Relaxed point defects in AlPO4 (P2/c)

Each is one defect in a periodic cell, named by the atoms that it adds and removes. Nearby atoms may have rearranged, and its site needn't be the most stable one. Unless it was free, the lattice is the bulk crystal's, which may come from another functional.

One interstitial H atom (Al12HO48P12, charge +1), loosely relaxed in r2SCAN:
73
Lattice="0 9.7446 0 0.0296 4.8723 -8.7395 -10.8801 0 0.0121" pbc="T T T"
P -8.982 8.463 -8.595
Al -3.58 8.512 -8.574
Al -3.623 13.454 -8.593
O -2.995 5.329 -8.544
O -8.629 6.987 -8.5
O -8.575 11.825 -8.474
O -3.022 10.154 -8.402
O -0.707 10.911 -7.772
O -0.789 6.138 -7.663
O -6.027 6.14 -7.624
O -5.96 11.157 -7.556
O -9.836 13.773 -7.581
O -9.635 8.904 -7.295
O -4.266 7.877 -7.107
O -4.314 12.984 -7.069
Al -0.018 5.001 -6.617
P -5.409 7.033 -6.553
Al -10.85 9.909 -6.55
P -5.406 12.093 -6.489
O -6.494 7.969 -6.014
O -6.536 12.98 -5.953
O -1.233 4.016 -5.869
O -1.233 8.935 -5.864
O -4.878 6.14 -5.436
O -4.827 11.229 -5.378
O -10.041 5.841 -5.321
O -10.074 10.875 -5.338
O -2.25 7.015 -4.669
O -7.767 10.198 -4.627
P -1.76 3.6 -4.503
P -1.834 8.471 -4.544
Al -7.172 8.575 -4.542
O -2.145 11.876 -4.54
Al -7.202 3.66 -4.406
P -9.054 6.197 -4.25
O -7.858 5.287 -4.247
Al -3.628 6.035 -4.226
O -8.656 7.645 -4.235
O -3.058 9.307 -4.171
P -9.021 10.995 -4.248
Al -3.594 10.963 -4.187
O -8.625 2.71 -4.09
O -2.986 4.42 -4.105
O -0.638 3.795 -3.475
O -0.773 8.576 -3.447
O -6.047 8.338 -3.25
O -5.949 3.488 -3.235
O -9.59 10.496 -2.923
O -9.841 6.042 -2.815
O -4.261 1.717 -2.662
O -4.311 6.6 -2.729
H -9.857 6.917 -2.239
P -5.43 7.467 -2.163
Al -10.844 9.515 -2.235
P -5.391 2.596 -2.132
Al -0.073 4.683 -2.13
O -6.512 1.698 -1.614
O -6.518 6.557 -1.586
O -1.298 5.652 -1.417
O -9.991 8.256 -1.286
O -1.064 10.488 -1.343
O -4.872 8.38 -1.079
O -4.857 3.505 -1.035
O -9.98 3.804 -1.022
O -2.2 2.729 -0.355
O -7.892 9.271 -0.328
O -2.268 7.581 -0.218
Al -7.252 1.145 -0.148
P -1.777 1.286 -0.108
O -7.729 4.382 -0.121
Al -7.152 6.019 -0.061
P -1.847 6.132 -0.068
P -9.076 8.364 -0.016

One interstitial H atom (Al12HO48P12, charge -1), relaxed in r2SCAN:
73
Lattice="0 9.7446 0 0.0296 4.8723 -8.7395 -10.8801 0 0.0121" pbc="T T T"
P -9.025 8.51 -8.669
Al -7.119 10.861 -8.698
P -9.02 13.309 -8.68
O -3.111 5.355 -8.582
O -8.695 7.025 -8.566
Al -3.566 8.521 -8.634
O -8.546 11.865 -8.603
O -3.01 10.163 -8.536
O -0.752 10.922 -7.754
O -0.824 5.877 -7.722
O -6.014 6.258 -7.708
O -4.847 13.043 -7.637
O -9.616 8.99 -7.355
O -9.635 13.714 -7.348
O -6.213 10.973 -7.223
O -4.268 7.985 -7.145
P -5.401 7.111 -6.603
Al -10.839 9.934 -6.556
P -5.526 12.182 -6.585
Al 0.014 4.907 -6.543
O -6.489 7.992 -6.029
O -1.15 8.873 -5.885
O -6.598 13.047 -5.936
O -1.114 3.807 -5.786
O -4.801 6.169 -5.564
O -4.473 11.712 -5.626
O -10.067 6.003 -5.453
O -10.092 10.924 -5.35
O -2.15 6.937 -4.708
P -1.775 8.413 -4.572
P -1.788 3.428 -4.452
O -7.824 5.415 -4.525
Al -6.971 8.732 -4.502
O -7.819 10.283 -4.523
Al -7.291 3.776 -4.426
Al -3.562 5.96 -4.365
O -8.64 7.767 -4.382
H -5.429 9.748 -4.384
O -2.201 11.72 -4.41
O -3.024 4.322 -4.272
P -9.055 6.316 -4.341
O -3.032 9.205 -4.264
Al -3.858 10.766 -4.285
P -9.077 11.071 -4.219
O -8.708 2.805 -4.083
O -0.757 8.557 -3.444
O -0.779 3.744 -3.341
O -6.052 3.563 -3.228
O -6.365 7.757 -3.177
O -9.731 5.935 -3.008
O -9.706 10.612 -2.908
O -4.344 1.762 -2.759
O -4.249 6.419 -2.847
P -5.447 2.627 -2.188
Al -10.862 4.841 -2.249
P -5.322 7.291 -2.208
Al -0.008 9.542 -2.236
O -6.571 1.737 -1.652
O -4.634 8.499 -1.57
O -1.218 5.779 -1.449
O -1.23 10.481 -1.431
O -6.011 6.437 -1.158
O -4.85 3.485 -1.078
O -10.04 3.868 -1.062
O -10.091 8.551 -1.042
O -7.836 9.314 -0.258
Al -7.285 1.214 -0.162
O -2.159 2.709 -0.243
O -7.746 4.382 -0.217
O -2.304 7.617 -0.175
P -1.83 1.225 -0.125
P -1.829 6.172 -0.111
Al -3.733 8.616 -0.092

One interstitial H atom (Al24HO96P24, atomic moments summing to 0.5 μB), relaxed in r2SCAN:
145
Lattice="0.0296 9.7446 -8.7395 -0.0296 9.7446 8.7395 10.8505 0 8.7274" pbc="T T T"
Al 0.024 9.899 -6.553
O 0.807 10.837 -5.32
Al 3.664 8.54 -4.478
O 3.092 10.181 -4.495
P 1.831 11.005 -4.205
O 2.25 7.592 -4.11
O 2.242 12.467 -4.12
O 4.894 8.369 -3.268
O 1.247 5.68 -2.909
O 1.225 10.577 -2.877
P 5.468 7.474 -2.179
Al 0.015 14.43 -2.188
O 4.356 6.587 -1.626
O 4.346 11.464 -1.63
O 6.042 8.371 -1.091
O 0.751 3.736 -0.968
O 0.763 8.585 -0.96
O 0.769 13.459 -0.965
O 3.055 4.429 -0.248
O 3.058 9.294 -0.234
O 3.065 14.157 -0.231
Al 3.643 6.059 -0.134
Al 3.642 10.928 -0.135
P 9.076 11.008 -0.132
Al 3.641 15.794 -0.14
P 1.814 3.606 0.112
P 1.819 8.469 0.132
Al 7.258 8.547 0.138
P 1.82 13.338 0.13
O 2.228 2.148 0.213
O 7.839 10.182 0.236
O 2.222 16.733 0.233
O 2.238 7.013 0.262
O 2.235 11.88 0.261
O 10.132 10.892 0.96
O 4.861 6.227 1.095
O 4.858 11.101 1.095
O 4.844 15.984 1.1
O 1.192 18.622 1.439
O 1.245 4.059 1.452
O 1.24 8.935 1.462
O 1.241 13.804 1.46
O 6.548 8.011 1.63
O 6.541 12.887 1.622
H 2.954 0.67 2.007
Al 0.001 5.041 2.177
P 5.437 7.122 2.184
Al -0.005 9.919 2.183
P 5.436 11.996 2.183
Al -0.002 14.789 2.181
P 5.429 16.876 2.187
O 4.336 3.136 2.724
O 4.33 8.014 2.739
O 4.33 12.886 2.744
O 4.327 17.771 2.752
O 9.624 8.932 2.901
O 9.641 13.799 2.892
O 6.011 6.225 3.273
O 6.016 11.1 3.27
O 6.007 15.979 3.274
O 0.752 6.012 3.401
O 0.745 10.89 3.405
O 0.752 15.759 3.405
O 3.045 5.305 4.129
O 8.636 7.011 4.106
O 3.037 10.183 4.138
O 8.637 11.882 4.097
O 3.043 15.053 4.144
P 9.054 3.598 4.221
Al 3.627 3.67 4.222
Al 3.624 8.549 4.235
P 9.051 8.468 4.234
P 9.058 13.339 4.223
Al 3.623 13.415 4.242
P 1.805 6.13 4.494
Al 7.231 6.055 4.499
Al 7.232 10.929 4.501
P 1.797 11.008 4.5
Al 7.234 15.8 4.494
P 1.802 15.879 4.5
O 7.813 4.42 4.587
O 2.222 7.587 4.625
O 7.812 9.293 4.599
O 2.214 12.465 4.629
O 7.818 14.166 4.581
O 10.106 3.721 5.315
O 10.108 8.587 5.325
O 10.108 13.459 5.319
O 4.84 3.501 5.456
O 4.843 8.377 5.462
O 4.832 13.233 5.475
O 1.228 5.665 5.824
O 1.217 10.544 5.829
O 6.529 1.719 5.987
O 6.532 6.594 5.995
O 6.53 11.458 5.998
O 6.545 16.329 6
P 5.421 2.608 6.546
Al 10.85 4.7 6.535
P 5.422 7.483 6.551
Al 10.85 9.558 6.554
P 5.415 12.337 6.562
O 4.318 6.588 7.108
O 4.317 11.438 7.119
O 9.621 0.8 7.274
O 9.606 5.68 7.261
O 9.606 10.541 7.27
O 9.625 15.42 7.26
O 6.002 3.506 7.632
O 5.996 8.379 7.641
O 5.995 13.238 7.647
O 0.727 8.568 7.749
O 8.625 2.72 8.477
O 8.616 7.595 8.475
O 3.009 9.279 8.503
O 8.622 12.469 8.468
O 8.633 17.343 8.467
P 9.035 6.138 8.597
Al 3.608 10.914 8.626
P 9.035 11.011 8.601
P 9.047 15.884 8.591
P 1.769 8.444 8.849
Al 7.218 3.674 8.865
Al 7.213 8.554 8.869
Al 7.221 13.43 8.863
O 7.804 15.064 8.949
O 7.796 5.31 8.962
O 7.797 10.188 8.969
O 10.092 6.014 9.686
O 10.093 10.893 9.69
O 10.099 15.761 9.685
O 4.902 11.141 9.779
O 6.507 8.019 10.365
O 6.545 12.922 10.384
P 5.436 12.015 10.909
O 9.6 8.933 11.626
O 9.603 13.808 11.631
O 5.995 11.105 11.994
O 8.604 7.013 12.826
O 8.61 11.884 12.835
P 9.021 8.47 12.957
Al 7.205 10.93 13.23
O 7.782 9.294 13.322
O 10.073 8.589 14.05
Al 10.824 9.56 15.274

One interstitial Ag atom (AgAl12O48P12, charge +1), relaxed in r2SCAN:
73
Lattice="0 9.7446 0 0.0296 4.8723 -8.7395 -10.8801 0 0.0121" pbc="T T T"
P -9.05 8.423 -8.587
Al -3.599 13.383 -8.616
O -3.028 5.273 -8.524
P -8.999 13.298 -8.542
O -8.67 6.957 -8.441
O -8.587 11.842 -8.375
O -0.76 6.02 -7.776
O -0.83 10.787 -7.789
O -5.977 6.315 -7.691
O -5.966 11.023 -7.555
O -9.662 8.881 -7.269
O -4.237 8.047 -7.222
O -9.643 13.773 -7.247
O -4.259 12.794 -7.101
Al -0.006 5.028 -6.563
P -5.362 7.177 -6.605
Ag -3.146 10.161 -6.557
Al -10.847 9.895 -6.539
P -5.422 11.991 -6.512
O -6.399 8.111 -5.996
O -6.514 12.915 -6.027
O -1.254 4.024 -5.849
O -1.256 8.98 -5.756
O -4.76 6.267 -5.548
O -10.154 6.007 -5.323
O -10.119 10.866 -5.317
O -4.851 11.152 -5.334
O -7.794 5.344 -4.75
Al -7.274 3.701 -4.555
O -2.226 7.038 -4.565
O -7.797 10.213 -4.62
O -2.245 11.887 -4.553
P -1.803 3.608 -4.491
Al -7.21 8.575 -4.52
P -1.772 8.469 -4.392
P -9.026 6.147 -4.31
Al -3.637 6.061 -4.239
O -8.628 7.611 -4.209
P -9.048 11.016 -4.241
O -8.67 2.744 -4.15
O -3.042 4.432 -4.127
O -2.99 9.325 -3.974
Al -3.633 10.961 -4.034
O -0.727 3.74 -3.427
O -0.657 8.544 -3.379
O -6.068 3.481 -3.324
O -6.066 8.363 -3.227
O -9.493 5.641 -2.95
O -9.592 10.552 -2.896
O -4.385 6.564 -2.761
O -4.409 1.722 -2.6
P -5.576 2.62 -2.177
Al -10.751 4.678 -2.24
P -5.471 7.453 -2.16
Al -10.781 9.525 -2.148
O -6.694 1.735 -1.654
O -1.037 5.774 -1.554
O -6.554 6.561 -1.564
O -1.205 10.44 -1.461
O -5.036 3.55 -1.098
O -4.859 8.338 -1.081
O -10.091 3.698 -0.976
O -10.031 8.536 -0.945
O -2.237 2.653 -0.393
P -1.749 6.128 -0.277
O -2.214 7.57 -0.307
P -1.81 1.206 -0.164
O -7.821 4.367 -0.155
Al -7.277 1.169 -0.11
Al -3.651 3.593 -0.082
O -3.017 5.239 -0.124
Al -7.228 5.999 -0.064
O -7.778 9.252 -0.121

One interstitial Ag atom (AgAl12O48P12, charge +3), relaxed in r2SCAN:
73
Lattice="0 9.7446 0 0.0296 4.8723 -8.7395 -10.8801 0 0.0121" pbc="T T T"
P -8.982 8.462 -8.682
Al -3.564 8.478 -8.657
O -8.595 6.995 -8.557
P -9.071 13.241 -8.562
Al -3.637 13.385 -8.611
O -2.847 5.269 -8.47
O -3 10.09 -8.455
O -8.669 11.787 -8.426
O -0.556 6.034 -7.953
O -0.735 10.89 -7.779
O -5.952 11.204 -7.671
O -6.081 6.16 -7.528
O -9.615 8.899 -7.364
O -9.667 13.675 -7.219
O -4.114 7.649 -7.114
O -4.31 13.014 -7.055
Al -10.727 5.116 -6.604
Al -10.82 9.884 -6.598
Ag -2.696 6.112 -6.521
P -5.465 7.048 -6.483
P -5.414 12.064 -6.539
O -6.35 8.185 -6.048
O -1.408 4.49 -5.863
O -1.181 8.809 -5.903
O -6.524 12.915 -5.939
O -4.807 11.14 -5.489
O -10.056 6.095 -5.369
O -4.959 6.217 -5.296
O -10.139 10.843 -5.329
O -2.223 12.096 -4.758
O -7.773 10.283 -4.686
O -7.804 5.331 -4.578
O -2.425 7.07 -4.649
Al -7.278 3.675 -4.45
P -1.842 3.786 -4.489
P -1.779 8.517 -4.54
Al -7.156 8.674 -4.545
P -9.004 6.226 -4.261
P -9.056 11.009 -4.269
Al -3.574 11.061 -4.275
O -8.542 7.672 -4.216
O -2.914 9.448 -4.177
O -8.718 2.74 -4.097
O -3.072 4.544 -3.996
Al -3.813 6.11 -3.957
O -0.668 3.887 -3.554
O -0.727 8.437 -3.458
O -5.969 8.486 -3.284
O -6.073 3.489 -3.196
O -9.626 5.85 -2.922
O -9.58 10.443 -2.948
O -4.267 1.802 -2.754
O -4.349 6.745 -2.485
P -5.442 2.577 -2.151
Al -10.805 4.783 -2.219
Al -10.782 9.413 -2.244
P -5.519 7.669 -2.088
O -6.466 1.597 -1.597
O -6.646 6.783 -1.592
O -1.21 10.442 -1.625
O -1.257 5.621 -1.461
O -10.043 3.737 -1.062
O -4.904 3.462 -1.02
O -4.969 8.605 -1.011
O -10.152 8.513 -0.919
O -2.179 2.665 -0.394
P -1.648 1.251 -0.308
O -2.309 7.521 -0.272
O -7.756 4.408 -0.247
O -7.872 9.22 -0.153
Al -7.251 1.094 -0.126
Al -7.238 6.065 -0.113
P -1.827 6.082 -0.124

One interstitial Ag atom (AgAl12O48P12, charge -1), loosely relaxed in r2SCAN:
73
Lattice="0 9.7446 0 0.0296 4.8723 -8.7395 -10.8801 0 0.0121" pbc="T T T"
O -3.121 5.386 -8.711
O -0.479 5.094 -8.577
P -9.085 8.478 -8.558
P -8.841 13.213 -8.573
Al -3.592 13.485 -8.628
O -3.039 10.25 -8.536
O -8.766 6.991 -8.409
O -8.362 11.785 -8.378
O -6.071 6.415 -7.621
O -0.821 10.916 -7.617
O -5.797 10.963 -7.601
O -9.719 8.994 -7.263
O -4.341 8.18 -7.201
O -9.475 13.585 -7.229
O -4.318 12.932 -7.118
Ag -1.4 7.409 -7.043
Al 0.011 4.855 -6.913
P -5.421 7.306 -6.576
P -5.327 11.947 -6.527
Al -10.854 10.008 -6.389
O -1.241 4.038 -5.972
O -6.475 8.215 -5.952
O -6.536 12.726 -6.002
O -10.209 5.937 -5.622
O -4.776 6.417 -5.519
O -1.101 9.001 -5.483
O -4.701 11.132 -5.41
O -10.107 10.87 -5.111
O -7.927 5.237 -4.877
Al -7.348 3.622 -4.603
P -1.799 3.67 -4.604
O -2.205 11.951 -4.62
P -9.158 6.084 -4.522
Al -7.297 8.536 -4.453
O -2.176 7.125 -4.378
O -8.719 7.539 -4.431
O -3.059 4.497 -4.313
Al -3.609 6.134 -4.269
O -7.867 10.162 -4.308
P -1.741 8.573 -4.125
Al -3.583 11.046 -4.059
P -9.113 10.996 -3.956
O -8.682 2.717 -3.947
O -3.005 9.404 -3.893
O -0.779 3.885 -3.502
O -6.181 3.624 -3.322
O -9.693 5.679 -3.153
O -6.115 8.246 -3.217
O -0.75 8.636 -3.003
O -4.343 6.526 -2.757
O -4.51 1.89 -2.717
O -9.695 10.595 -2.623
P -5.636 2.767 -2.19
Al -10.853 4.757 -2.233
P -5.45 7.383 -2.155
O -1.395 1.135 -1.764
O -6.713 1.845 -1.611
O -6.499 6.442 -1.583
Al -0.067 9.67 -1.637
O -1.118 5.721 -1.352
O -5.189 3.755 -1.111
O -4.857 8.283 -1.09
O -10.042 3.82 -1.004
O -9.791 8.383 -1.037
O -2.715 2.817 -0.847
P -1.951 1.493 -0.337
O -2.207 7.633 -0.234
Al -7.319 1.244 -0.089
O -7.784 4.314 -0.067
Al -7.072 5.89 -0.051
P -1.799 6.182 -0.072
O -7.679 9.29 -0.092
Al -3.813 3.825 -0.037

One interstitial Ag atom (AgAl12O48P12, charge -3), loosely relaxed in r2SCAN:
73
Lattice="0 9.7446 0 0.0296 4.8723 -8.7395 -10.8801 0 0.0121" pbc="T T T"
Al -7.276 5.925 -8.667
O -2.715 9.95 -8.657
O -2.08 7.455 -8.552
Al -3.73 13.352 -8.566
O -8.56 7.068 -8.489
Al -3.627 8.45 -8.525
P -8.991 8.578 -8.498
Ag -5.698 10.06 -7.935
O -0.855 5.429 -7.829
O -0.655 10.971 -7.695
O -9.667 13.302 -7.395
O -6.164 6.006 -7.323
O -4.201 7.589 -7.066
O -6.66 12.099 -7.132
O -9.455 8.898 -7.032
O -4.46 13.382 -6.984
Al -10.731 4.718 -6.635
Al -10.764 9.911 -6.547
P -5.398 6.938 -6.397
P -5.56 12.551 -6.238
O -9.849 6.054 -5.948
O -6.37 8.013 -5.906
O -1.195 8.961 -5.902
O -4.704 11.286 -5.803
O -0.923 3.955 -5.516
O -10.099 10.882 -5.268
O -4.849 6.134 -5.227
O -6.062 3.558 -5.017
O -7.886 5.472 -4.619
P -9.186 6.279 -4.582
O -2.198 7.093 -4.638
P -1.831 8.564 -4.585
O -7.749 10.229 -4.575
Al -7.229 8.574 -4.509
O -8.764 7.743 -4.386
O -3.121 9.362 -4.374
Al -3.688 11.01 -4.434
O -2.2 11.931 -4.354
O -8.603 2.764 -4.189
P -1.59 3.584 -4.195
P -8.991 11.059 -4.241
Al -3.511 6.071 -4.126
O -2.775 4.523 -3.922
Al -7.416 4.005 -3.739
O -10.228 5.94 -3.541
O -0.853 8.813 -3.453
O -6.03 8.411 -3.246
O -4.823 11.258 -3.178
O -0.583 3.598 -3.073
O -9.546 10.596 -2.886
O -4.228 6.709 -2.688
O -6.19 3.556 -2.526
O -8.513 4.599 -2.266
P -5.491 7.433 -2.195
Al 0.007 9.686 -2.225
P -5.393 2.355 -2.055
Al -10.39 4.766 -2.144
O -6.597 6.449 -1.936
O -1.193 0.96 -1.493
O -0.876 5.871 -1.44
O -6.32 1.429 -1.29
O -4.204 2.84 -1.268
O -10.178 8.585 -1.082
O -5.048 8.225 -0.976
Al -7.613 5.371 -0.891
O -10.328 3.807 -0.605
O -8.708 6.771 -0.294
P -1.646 6.101 -0.155
O -2.347 7.477 -0.162
O -7.936 9.2 -0.225
O -3.148 0.341 -0.086
P -1.841 1.14 -0.113
P -9.097 8.212 -0.055

One interstitial Ag atom (AgAl12O48P12, charge -2, atomic moments summing to 0.6 μB), loosely relaxed in r2SCAN:
73
Lattice="0 9.7446 0 0.0296 4.8723 -8.7395 -10.8801 0 0.0121" pbc="T T T"
O -0.457 5.029 -8.661
Al -3.561 13.534 -8.693
O -3.064 10.265 -8.57
P -8.846 13.26 -8.559
P -9.115 8.473 -8.514
O -8.763 6.993 -8.377
O -8.384 11.825 -8.31
O -6.065 6.43 -7.626
O -0.846 10.872 -7.619
O -5.793 11.006 -7.592
O -4.338 8.198 -7.235
O -9.768 8.955 -7.223
O -4.293 12.982 -7.17
O -9.487 13.702 -7.25
Ag -1.519 7.152 -6.958
Al -0.069 4.977 -6.939
P -5.404 7.323 -6.589
P -5.286 12.003 -6.545
Al -0.053 9.95 -6.375
O -1.132 3.876 -5.984
O -6.459 8.224 -5.952
O -6.484 12.792 -6.01
O -10.14 5.823 -5.494
O -4.756 6.433 -5.539
O -1.236 9.105 -5.409
O -4.646 11.199 -5.425
O -10.075 10.828 -5.156
O -7.814 5.289 -4.773
Al -7.325 3.637 -4.61
P -1.739 3.638 -4.621
O -2.181 11.929 -4.554
O -3.005 4.487 -4.392
P -9.104 6.063 -4.432
O -8.715 7.541 -4.37
Al -7.289 8.521 -4.446
Al -3.584 6.11 -4.298
O -7.832 10.161 -4.327
O -2.207 7.15 -4.238
P -1.787 8.605 -4.056
O -8.669 2.712 -4.014
P -9.096 10.987 -3.999
Al -3.578 11.055 -4.021
O -3.07 9.403 -3.773
O -0.75 3.907 -3.498
O -6.184 3.609 -3.313
O -6.112 8.201 -3.216
O -9.595 5.657 -3.039
O -0.742 8.641 -2.979
O -4.413 6.401 -2.797
O -4.571 1.846 -2.704
O -9.674 10.606 -2.662
P -5.674 2.747 -2.177
Al -10.84 4.757 -2.211
P -5.46 7.311 -2.167
O -1.394 1.161 -1.908
Al -0.058 9.691 -1.655
O -6.773 1.844 -1.612
O -6.535 6.42 -1.559
O -1.115 5.729 -1.353
O -5.245 3.724 -1.083
O -4.821 8.195 -1.119
O -9.722 8.405 -1.077
O -2.757 2.907 -1.031
O -10.062 3.803 -0.969
P -1.974 1.594 -0.511
O -3.192 0.569 -0.184
O -2.196 7.636 -0.227
Al -7.329 1.246 -0.071
Al -3.817 3.834 -0.081
P -1.807 6.182 -0.076
O -7.636 9.29 -0.074
O -7.827 4.346 -0.002
Al -7.11 5.924 -0.005

One interstitial Ag atom (AgAl12O48P12, atomic moments summing to 0.6 μB), loosely relaxed in r2SCAN:
73
Lattice="0 9.7446 0 0.0296 4.8723 -8.7395 -10.8801 0 0.0121" pbc="T T T"
P -1.78 6.117 -8.661
O -8.757 6.951 -8.704
P -9.179 8.407 -8.614
Al -3.619 8.652 -8.575
P -8.913 13.466 -8.645
O -8.538 12.003 -8.502
Al -3.581 13.374 -8.517
O -2.901 10.212 -8.393
O -2.828 5.206 -8.021
O -0.558 10.826 -7.769
O -0.573 6.175 -7.731
O -6.222 6.562 -7.661
O -6.058 11.028 -7.613
O -9.359 4.271 -7.291
O -9.716 8.703 -7.222
O -4.45 8.238 -7.117
O -4.394 12.866 -7.056
Al -10.671 5.157 -6.558
P -5.52 7.316 -6.552
Al -10.793 9.855 -6.478
P -5.494 11.954 -6.544
O -6.63 12.817 -5.997
O -0.885 3.991 -5.878
O -6.525 8.163 -5.784
O -1.238 9.053 -5.704
O -4.877 6.283 -5.643
O -4.901 11.072 -5.446
O -10.122 6.189 -5.273
O -9.854 10.775 -5.348
O -2.11 11.893 -4.773
P -1.693 3.614 -4.653
O -2.977 4.432 -4.556
O -7.863 5.383 -4.648
O -2.319 7.125 -4.604
Al -7.296 3.749 -4.549
Al -3.649 6.017 -4.461
P -1.857 8.556 -4.407
Al -3.582 11.07 -4.331
P -9.062 6.21 -4.179
Al -7.158 8.564 -4.221
O -7.722 10.209 -4.153
P -9.018 11.029 -4.103
O -8.642 2.761 -4.038
O -3.072 9.428 -4.04
O -8.607 7.639 -3.931
O -6.023 3.802 -3.356
O -0.857 3.794 -3.395
O -0.827 8.602 -3.287
O -5.918 8.219 -3.023
O -4.284 2.09 -2.905
O -9.639 5.655 -2.885
O -4.453 6.188 -2.947
O -9.822 10.684 -2.858
P -5.414 2.941 -2.279
Al -0.066 4.755 -2.191
P -5.401 7.053 -2.145
Al -0.081 9.62 -2.091
O -6.51 2.003 -1.73
O -6.615 6.258 -1.678
O -1.242 5.794 -1.44
Ag -4.658 10.041 -1.427
O -1.372 0.738 -1.299
O -4.813 3.761 -1.153
O -10.278 3.777 -0.924
O -4.644 7.558 -0.939
O -10.081 8.701 -0.908
O -7.713 9.378 -0.404
Al -7.25 1.319 -0.273
O -2.362 2.649 -0.12
O -7.972 4.396 -0.142
Al -7.304 5.99 -0.103
P -1.708 6.18 -0.037
O -2.087 7.646 -0.019

One interstitial B atom (Al12BO48P12, charge +3), relaxed in r2SCAN:
73
Lattice="0 9.7446 0 0.0296 4.8723 -8.7395 -10.8801 0 0.0121" pbc="T T T"
P -1.751 6.305 -8.731
P -9.074 8.332 -8.672
P -8.997 13.294 -8.66
O -8.662 6.892 -8.644
Al -3.715 8.646 -8.645
O -3.102 10.27 -8.569
O -7.925 9.288 -8.539
Al -3.568 13.458 -8.525
O -8.647 11.839 -8.412
O -2.828 5.337 -8.313
O -0.812 10.793 -7.745
O -5.931 11.115 -7.652
O -6.027 6.253 -7.629
O -0.706 6.404 -7.413
O -9.652 13.85 -7.383
O -10.016 8.443 -7.281
O -4.324 8.03 -7.145
O -4.274 12.922 -7.038
Al 0.02 4.922 -6.558
B 0.022 7.427 -6.557
Al 0.021 9.954 -6.555
P -5.418 12.032 -6.55
P -5.418 7.144 -6.55
O -6.562 12.924 -6.067
O -6.511 8.032 -5.957
O -0.822 8.443 -5.819
O -1.188 4.101 -5.726
O -10.133 6.402 -5.689
O -4.81 6.256 -5.468
O -10.021 10.79 -5.356
O -4.905 11.121 -5.444
O -8.01 5.337 -4.787
O -2.185 11.836 -4.686
Al -7.267 3.713 -4.579
O -2.915 9.286 -4.561
O -2.173 6.892 -4.455
Al -7.122 8.645 -4.456
O -7.732 10.27 -4.526
P -1.838 3.548 -4.444
P -9.087 6.305 -4.37
P -1.764 8.332 -4.428
Al -3.624 10.909 -4.321
O -8.703 2.788 -4.179
Al -3.694 5.978 -4.173
O -8.629 7.715 -4.181
P -9.008 11.046 -4.223
O -3.097 4.345 -4.124
O -6.055 3.493 -3.343
O -0.828 3.631 -3.312
O -0.827 8.71 -3.321
O -9.939 5.797 -3.246
O -5.993 8.381 -3.181
O -9.636 10.613 -2.91
O -4.3 1.713 -2.806
O -4.343 6.566 -2.679
P -5.433 2.599 -2.268
Al -0.059 4.751 -2.251
P -5.431 7.468 -2.094
Al -10.807 9.625 -2.11
O -6.52 1.698 -1.68
O -6.564 6.583 -1.552
O -1.233 5.734 -1.45
O -4.872 3.516 -1.183
O -0.928 0.921 -1.114
O -10.034 8.5 -1.056
O -10.041 3.834 -1.041
O -4.809 8.367 -1.023
Al -7.171 1.108 -0.187
O -2.238 2.843 -0.185
O -2.161 7.66 -0.186
O -7.769 9.22 -0.239
P -1.857 6.173 -0.137
Al -7.242 6.037 -0.037

One interstitial B atom (Al12BO48P12, charge +1), loosely relaxed in r2SCAN:
73
Lattice="0 9.7446 0 0.0296 4.8723 -8.7395 -10.8801 0 0.0121" pbc="T T T"
P -9.076 13.285 -8.669
P -9.007 8.432 -8.622
Al -3.615 13.429 -8.555
O -8.665 11.818 -8.516
O -3 5.288 -8.444
O -8.617 6.986 -8.413
Al -3.584 8.602 -8.411
O -0.725 6.065 -7.782
O -1.257 10.445 -7.654
O -6.114 6.03 -7.563
O -6.048 11.077 -7.565
O -9.633 8.967 -7.314
O -9.689 13.742 -7.35
O -4.398 7.791 -7.067
O -4.272 12.781 -7.089
B -2.123 9.478 -7.025
Al -10.852 5.045 -6.58
P -5.528 6.963 -6.513
Al -10.678 10.042 -6.534
P -5.424 11.967 -6.497
O -6.607 7.904 -5.971
O -1.299 9.144 -5.865
O -6.473 12.908 -5.928
O -1.194 4.046 -5.833
O -4.972 6.078 -5.392
O -4.858 11.073 -5.395
O -10.087 5.991 -5.343
O -10.064 11.062 -5.336
O -7.754 5.355 -4.665
O -2.287 7.107 -4.729
O -7.838 10.186 -4.622
O -2.24 11.918 -4.599
P -1.783 3.627 -4.493
Al -7.244 8.545 -4.489
Al -7.131 3.748 -4.428
P -1.89 8.525 -4.445
P -9.008 6.134 -4.273
Al -3.673 6.069 -4.262
P -8.999 11.082 -4.206
O -2.992 4.488 -4.129
O -8.671 7.609 -4.115
O -3.071 9.375 -4.079
Al -3.673 11.03 -4.128
O -8.536 2.765 -4.029
O -0.722 8.651 -3.514
O -0.737 3.739 -3.392
O -6.064 8.429 -3.217
O -5.978 3.597 -3.135
O -9.519 5.612 -2.937
O -9.654 10.593 -2.925
O -4.27 6.741 -2.786
O -4.323 1.798 -2.623
Al -10.749 4.656 -2.207
P -5.419 7.534 -2.166
Al -10.869 9.588 -2.192
P -5.451 2.662 -2.038
O -6.585 1.724 -1.604
O -6.465 6.58 -1.596
O -1.26 10.496 -1.455
O -0.865 5.855 -1.393
O -4.836 8.416 -1.066
O -10.089 3.64 -0.977
O -10.141 8.524 -1.043
O -4.937 3.462 -0.869
O -3.195 5.333 -0.549
P -1.945 6.13 -0.397
O -2.28 2.702 -0.314
O -7.873 9.237 -0.29
O -7.816 4.4 -0.232
O -2.179 7.599 -0.195
Al -7.272 1.119 -0.13
P -1.832 1.269 -0.13
Al -7.222 6.036 -0.129
